Relaxed structures from a DFT study of BCl3 adsorbed on amorphous SiO2 with 4.1 F per nm²

They can include metastable forms and reference structures, such as a clean host or a free molecule. Learned potentials proposed many of the starting structures, and made any amorphous part.

A slab (BCl3F6H6O54Si29), relaxed in r2SCAN+rVV10 with the first 34 atoms held:
99
Lattice="12.0481 0 0 -0.1842 12.0409 0 0 0 31" pbc="T T F"
H 6.495 8.504 5
H 1.397 2.37 5.221
H 5.891 4.253 5.189
H 11.44 11.547 5.236
O 0.269 11.591 5.618
O 0.771 2.226 5.933
O 8.161 3.645 6.092
H 10.633 4.226 6.212
Si 6.606 3.958 6.436
Si 6.571 8.685 6.449
Si 0.771 0.764 6.654
O 7.192 10.182 6.744
H 2.94 4.14 6.884
Si 9.444 3.98 7.027
O 5.941 2.668 7.147
O 7.549 7.546 7.092
O 5.076 8.57 7.086
O 2.237 0.405 7.21
O 6.488 5.182 7.481
O 9.145 0.083 7.704
O 11.695 0.874 7.784
O 9.067 5.368 7.81
O 3.884 10.753 7.875
O 9.703 2.679 7.951
Si 7.654 6.183 7.968
Si 7.948 10.878 8
Si 3.326 0.06 8.346
Si 10.2 1.178 8.301
Si 4.285 9.267 8.312
O 8.806 9.659 8.647
O 2.967 8.441 8.835
O 6.863 11.426 9.101
O 5.329 9.28 9.562
O 2.308 11.819 9.685
Si 3.013 4.296 8.33
O 3.008 5.891 8.469
O 4.47 1.164 8.659
Si 5.36 2.515 8.661
O 4.384 3.748 8.989
O 1.805 3.586 9.144
O 7.311 6.45 9.523
Si 2.846 7.025 9.576
O 6.537 2.62 9.785
O 10.351 1.097 9.901
Si 9.181 9.475 10.222
O 1.401 6.797 10.283
O 11.736 3.283 10.549
O 10.66 10.019 10.497
O 4.125 7.04 10.585
O 9.049 3.183 10.748
Si 1.305 3.313 10.664
O 9.006 7.959 10.737
Si 7.104 11.493 10.709
Si 10.461 2.368 10.91
Si 4.97 8.4 10.922
Si 7.619 2.44 10.973
Si 7.661 7.08 10.962
Si 2.001 0.288 11.134
O 7.965 0.866 11.05
O 8.145 10.344 11.1
O 1.957 1.92 11.211
O 0.32 11.805 11.351
O 6.406 7.956 11.519
O 1.711 4.577 11.625
Si 1.182 6.115 11.744
O 5.852 11.361 11.733
Si 11.41 10.602 11.802
O 3.992 9.271 11.866
O 7.98 5.932 12.046
O 0.221 9.341 12.339
O 2.747 11.622 12.258
O 10.723 1.83 12.399
O 11.721 6.097 12.359
O 7.113 2.804 12.472
O 1.935 7.187 12.724
O 10.363 11.253 12.873
Si 3.355 10.286 12.958
Cl 4.732 4.871 13.059
Si 1.137 8.478 13.36
Si 5.898 11.382 13.376
Si 10.272 0.708 13.458
F 9.232 4.232 13.536
Si 8.565 5.662 13.511
Si 7.384 1.917 13.816
O 6.194 0.837 13.939
O 8.748 1.05 13.852
Si 11.309 6.487 13.898
O 9.714 6.718 13.924
O 2.261 9.509 13.875
F 7.114 10.511 13.859
O 4.541 10.748 13.941
B 4.102 5.808 14.385
O 0.08 7.799 14.396
F 7.436 5.707 14.587
F 11.153 0.857 14.748
Cl 4.76 7.38 14.74
F 11.668 5.288 14.848
F 7.31 2.877 15.048
Cl 2.818 5.158 15.362

A slab (BCl3F6H6O54Si29), relaxed in r2SCAN+rVV10 with the first 34 atoms held:
99
Lattice="12.0481 0 0 -0.1842 12.0409 0 0 0 31" pbc="T T F"
H 6.495 8.504 5
H 1.397 2.37 5.221
H 5.891 4.253 5.189
H 11.44 11.547 5.236
O 0.269 11.591 5.618
O 0.771 2.226 5.933
O 8.161 3.645 6.092
H 10.633 4.226 6.212
Si 6.606 3.958 6.436
Si 6.571 8.685 6.449
Si 0.771 0.764 6.654
O 7.192 10.182 6.744
H 2.94 4.14 6.884
Si 9.444 3.98 7.027
O 5.941 2.668 7.147
O 7.549 7.546 7.092
O 5.076 8.57 7.086
O 2.237 0.405 7.21
O 6.488 5.182 7.481
O 9.145 0.083 7.704
O 11.695 0.874 7.784
O 9.067 5.368 7.81
O 3.884 10.753 7.875
O 9.703 2.679 7.951
Si 7.654 6.183 7.968
Si 7.948 10.878 8
Si 3.326 0.06 8.346
Si 10.2 1.178 8.301
Si 4.285 9.267 8.312
O 8.806 9.659 8.647
O 2.967 8.441 8.835
O 6.863 11.426 9.101
O 5.329 9.28 9.562
O 2.308 11.819 9.685
Si 3.012 4.296 8.329
O 3.008 5.891 8.467
O 4.47 1.164 8.659
Si 5.359 2.515 8.661
O 4.382 3.747 8.989
O 1.802 3.587 9.142
O 7.313 6.451 9.523
Si 2.849 7.024 9.575
O 6.536 2.621 9.783
O 10.349 1.097 9.902
Si 9.182 9.477 10.222
O 1.405 6.798 10.283
O 11.734 3.282 10.547
O 10.661 10.022 10.494
O 4.129 7.037 10.581
O 9.048 3.183 10.748
Si 1.303 3.313 10.661
O 9.006 7.962 10.739
Si 7.103 11.493 10.709
Si 10.459 2.368 10.909
Si 4.969 8.398 10.922
Si 7.616 2.441 10.973
Si 7.663 7.081 10.961
Si 2.001 0.29 11.133
O 7.962 0.867 11.051
O 8.146 10.346 11.099
O 1.958 1.923 11.209
O 0.318 11.811 11.349
O 6.405 7.954 11.521
O 1.709 4.577 11.623
Si 1.185 6.117 11.744
O 5.851 11.36 11.732
Si 11.41 10.606 11.8
O 3.99 9.27 11.863
O 7.984 5.932 12.046
O 0.225 9.347 12.334
O 2.748 11.623 12.257
O 10.722 1.831 12.399
O 11.718 6.102 12.35
O 7.109 2.807 12.471
O 1.929 7.186 12.73
O 10.361 11.254 12.871
Si 3.355 10.286 12.955
Cl 4.621 4.9 13.169
Si 1.136 8.482 13.357
Si 5.897 11.382 13.375
Si 10.268 0.709 13.456
F 9.234 4.22 13.532
Si 8.573 5.652 13.506
O 8.743 1.052 13.848
Si 7.378 1.918 13.814
O 6.19 0.838 13.936
Si 11.319 6.486 13.893
O 9.722 6.699 13.937
O 2.261 9.512 13.874
F 7.116 10.514 13.858
O 4.542 10.744 13.938
O 0.073 7.809 14.392
F 7.434 5.697 14.576
F 11.147 0.857 14.748
B 4.624 5.687 14.726
F 11.716 5.291 14.832
Cl 4.743 7.423 14.82
F 7.308 2.878 15.046
Cl 4.47 4.743 16.172

A slab (BCl3F6H6O54Si29), relaxed in r2SCAN+rVV10 with the first 34 atoms held:
99
Lattice="12.0481 0 0 -0.1842 12.0409 0 0 0 31" pbc="T T F"
H 6.495 8.504 5
H 1.397 2.37 5.221
H 5.891 4.253 5.189
H 11.44 11.547 5.236
O 0.269 11.591 5.618
O 0.771 2.226 5.933
O 8.161 3.645 6.092
H 10.633 4.226 6.212
Si 6.606 3.958 6.436
Si 6.571 8.685 6.449
Si 0.771 0.764 6.654
O 7.192 10.182 6.744
H 2.94 4.14 6.884
Si 9.444 3.98 7.027
O 5.941 2.668 7.147
O 7.549 7.546 7.092
O 5.076 8.57 7.086
O 2.237 0.405 7.21
O 6.488 5.182 7.481
O 9.145 0.083 7.704
O 11.695 0.874 7.784
O 9.067 5.368 7.81
O 3.884 10.753 7.875
O 9.703 2.679 7.951
Si 7.654 6.183 7.968
Si 7.948 10.878 8
Si 3.326 0.06 8.346
Si 10.2 1.178 8.301
Si 4.285 9.267 8.312
O 8.806 9.659 8.647
O 2.967 8.441 8.835
O 6.863 11.426 9.101
O 5.329 9.28 9.562
O 2.308 11.819 9.685
Si 3.019 4.299 8.328
O 3.026 5.895 8.454
O 4.47 1.163 8.658
Si 5.361 2.513 8.662
O 4.386 3.747 8.989
O 1.806 3.604 9.148
O 7.309 6.45 9.522
Si 2.85 7.02 9.567
O 6.537 2.612 9.785
O 10.346 1.098 9.902
Si 9.179 9.476 10.223
O 1.4 6.779 10.261
O 11.73 3.286 10.533
O 10.656 10.02 10.504
O 4.126 7.038 10.579
Si 1.298 3.316 10.661
O 9.005 7.959 10.737
Si 7.101 11.492 10.709
O 9.043 3.184 10.752
Si 10.457 2.373 10.906
Si 4.968 8.398 10.921
Si 7.614 2.437 10.979
Si 7.661 7.079 10.96
Si 1.996 0.289 11.132
O 7.964 0.863 11.059
O 8.139 10.34 11.099
O 1.95 1.922 11.201
O 0.311 11.813 11.345
O 6.402 7.949 11.521
O 1.691 4.576 11.638
Si 1.168 6.121 11.729
O 5.846 11.359 11.729
Si 11.402 10.614 11.807
O 3.997 9.264 11.875
O 7.974 5.929 12.044
O 11.7 6.113 12.333
O 2.734 11.614 12.259
O 10.727 1.846 12.398
O 0.215 9.362 12.356
O 7.106 2.8 12.476
O 1.918 7.196 12.701
O 10.354 11.272 12.874
Cl 4.668 5.001 13.021
Si 3.352 10.281 12.96
Si 1.132 8.478 13.359
Si 5.9 11.373 13.373
Si 10.279 0.729 13.463
Si 8.534 5.686 13.525
F 9.17 4.243 13.592
Si 7.382 1.922 13.823
F 7.114 10.491 13.843
O 6.215 0.82 13.944
O 8.762 1.082 13.876
Si 11.299 6.486 13.88
O 9.706 6.721 13.926
O 2.27 9.493 13.881
O 4.537 10.753 13.939
Cl 3.327 2.61 14.271
B 3.652 4.319 14.258
O 0.074 7.791 14.391
F 7.382 5.793 14.572
F 11.177 0.872 14.741
F 11.673 5.272 14.805
F 7.269 2.883 15.052
Cl 2.957 5.348 15.474

A slab (BCl3F6H6O54Si29), relaxed in r2SCAN+rVV10 with the first 34 atoms held:
99
Lattice="12.0481 0 0 -0.1842 12.0409 0 0 0 31" pbc="T T F"
H 6.495 8.504 5
H 1.397 2.37 5.221
H 5.891 4.253 5.189
H 11.44 11.547 5.236
O 0.269 11.591 5.618
O 0.771 2.226 5.933
O 8.161 3.645 6.092
H 10.633 4.226 6.212
Si 6.606 3.958 6.436
Si 6.571 8.685 6.449
Si 0.771 0.764 6.654
O 7.192 10.182 6.744
H 2.94 4.14 6.884
Si 9.444 3.98 7.027
O 5.941 2.668 7.147
O 7.549 7.546 7.092
O 5.076 8.57 7.086
O 2.237 0.405 7.21
O 6.488 5.182 7.481
O 9.145 0.083 7.704
O 11.695 0.874 7.784
O 9.067 5.368 7.81
O 3.884 10.753 7.875
O 9.703 2.679 7.951
Si 7.654 6.183 7.968
Si 7.948 10.878 8
Si 3.326 0.06 8.346
Si 10.2 1.178 8.301
Si 4.285 9.267 8.312
O 8.806 9.659 8.647
O 2.967 8.441 8.835
O 6.863 11.426 9.101
O 5.329 9.28 9.562
O 2.308 11.819 9.685
Si 2.936 4.283 8.341
O 2.961 5.88 8.479
Si 5.319 2.531 8.631
O 4.473 1.157 8.656
O 4.305 3.721 8.99
O 1.715 3.577 9.164
O 7.386 6.444 9.545
Si 2.873 7.021 9.593
O 6.556 2.703 9.652
O 10.283 1.08 9.912
Si 9.293 9.54 10.194
O 1.482 6.756 10.383
O 10.852 9.892 10.386
O 4.189 7.031 10.555
O 11.72 3.139 10.741
Si 1.291 3.243 10.706
Si 7.18 11.566 10.699
O 9.015 3.234 10.751
O 9.035 8.056 10.752
Si 7.527 2.589 10.92
Si 5.011 8.4 10.915
Si 10.354 2.308 10.973
Si 7.726 7.133 10.963
O 8.402 10.583 11.043
O 7.795 1.012 11.13
Si 2.044 0.243 11.162
O 1.997 1.869 11.214
O 0.37 11.721 11.424
O 6.458 7.999 11.494
O 1.766 4.482 11.662
Si 11.714 10.299 11.691
O 5.965 11.235 11.717
Si 1.304 6.031 11.828
O 4.053 9.237 11.896
O 0.758 9.136 11.968
O 8.089 6.092 12.148
O 6.827 3.176 12.256
O 2.849 11.607 12.254
O 11.842 6.054 12.445
O 10.316 1.715 12.478
O 2.141 7.008 12.841
Si 3.484 10.295 12.978
Si 1.399 8.403 13.286
Cl 10.526 10.484 13.328
Si 5.966 11.547 13.324
O 6.016 1.07 13.627
Si 6.81 2.465 13.715
Si 8.356 6.361 13.716
Si 9.892 2.245 13.937
Si 11.445 6.563 13.949
O 2.422 9.484 13.904
O 4.69 10.785 13.929
F 10.344 3.755 14.014
O 9.865 6.781 14.035
F 7.294 11.001 13.96
O 8.317 2.172 14.213
F 7.426 7.51 14.237
O 0.19 7.949 14.262
Cl 1.183 1.73 14.419
F 7.991 5.059 14.507
F 6.02 3.357 14.723
F 11.927 5.535 15.032
O 10.629 1.381 15.09
B 11.899 1.017 15.333
Cl 0.018 11.884 16.571

A slab (F6H6O54Si29), relaxed in r2SCAN+rVV10 with the first 34 atoms held:
95
Lattice="12.0481 0 0 -0.1842 12.0409 0 0 0 27" pbc="T T F"
H 6.495 8.504 5
H 1.397 2.37 5.221
H 5.891 4.253 5.189
H 11.44 11.547 5.236
O 0.269 11.591 5.618
O 0.771 2.226 5.933
O 8.161 3.645 6.092
H 10.633 4.226 6.212
Si 6.606 3.958 6.436
Si 6.571 8.685 6.449
Si 0.771 0.764 6.654
O 7.192 10.182 6.744
H 2.94 4.14 6.884
Si 9.444 3.98 7.027
O 5.941 2.668 7.147
O 7.549 7.546 7.092
O 5.076 8.57 7.086
O 2.237 0.405 7.21
O 6.488 5.182 7.481
O 9.145 0.083 7.704
O 11.695 0.874 7.784
O 9.067 5.368 7.81
O 3.884 10.753 7.875
O 9.703 2.679 7.951
Si 7.654 6.183 7.968
Si 7.948 10.878 8
Si 3.326 0.06 8.346
Si 10.2 1.178 8.301
Si 4.285 9.267 8.312
O 8.806 9.659 8.647
O 2.967 8.441 8.835
O 6.863 11.426 9.101
O 5.329 9.28 9.562
O 2.308 11.819 9.685
Si 2.937 4.275 8.339
O 2.929 5.873 8.497
Si 5.328 2.536 8.642
O 4.459 1.165 8.662
O 4.313 3.734 8.98
O 1.726 3.542 9.145
O 7.382 6.454 9.543
Si 2.879 7.02 9.6
O 6.534 2.7 9.687
O 10.299 1.068 9.901
Si 9.23 9.503 10.192
O 10.838 9.82 10.318
O 1.485 6.827 10.405
O 4.198 7.034 10.553
O 9.004 3.226 10.687
O 11.697 3.158 10.664
Si 1.249 3.262 10.683
Si 7.194 11.57 10.705
O 9.023 8.035 10.772
Si 5.013 8.406 10.919
Si 10.339 2.305 10.987
Si 7.534 2.587 10.95
Si 7.706 7.096 10.985
O 7.81 1.002 11.099
O 8.453 10.6 11.053
Si 2.095 0.293 11.165
O 1.962 1.887 11.231
Si -0.066 10.2 11.294
O 0.39 11.686 11.359
O 6.458 8.005 11.494
O 1.748 4.508 11.614
O 6.004 11.19 11.73
Si 1.29 6.044 11.827
O 4.027 9.243 11.881
O 0.669 9.073 12.055
O 8.056 6.055 12.156
O 6.86 3.113 12.309
O 2.825 11.599 12.263
O 10.347 1.686 12.442
O 11.83 6.117 12.41
O 2.151 6.992 12.862
Si 3.501 10.296 12.992
F 10.151 3.999 13.404
Si 1.409 8.339 13.391
Si 6.057 11.463 13.359
O 6.269 0.965 13.703
Si 8.328 6.34 13.732
Si 7.011 2.412 13.791
Si 10.147 2.438 13.945
Si 11.394 6.51 13.942
O 2.408 9.485 13.894
F 7.306 10.712 13.935
O 4.701 10.789 13.924
O 9.833 6.822 14.002
O 8.517 2.237 14.227
F 7.399 7.524 14.18
O 0.167 7.901 14.302
F 7.947 5.098 14.588
F 6.124 3.241 14.779
O 11.162 2.041 15.002
F 11.867 5.451 14.979
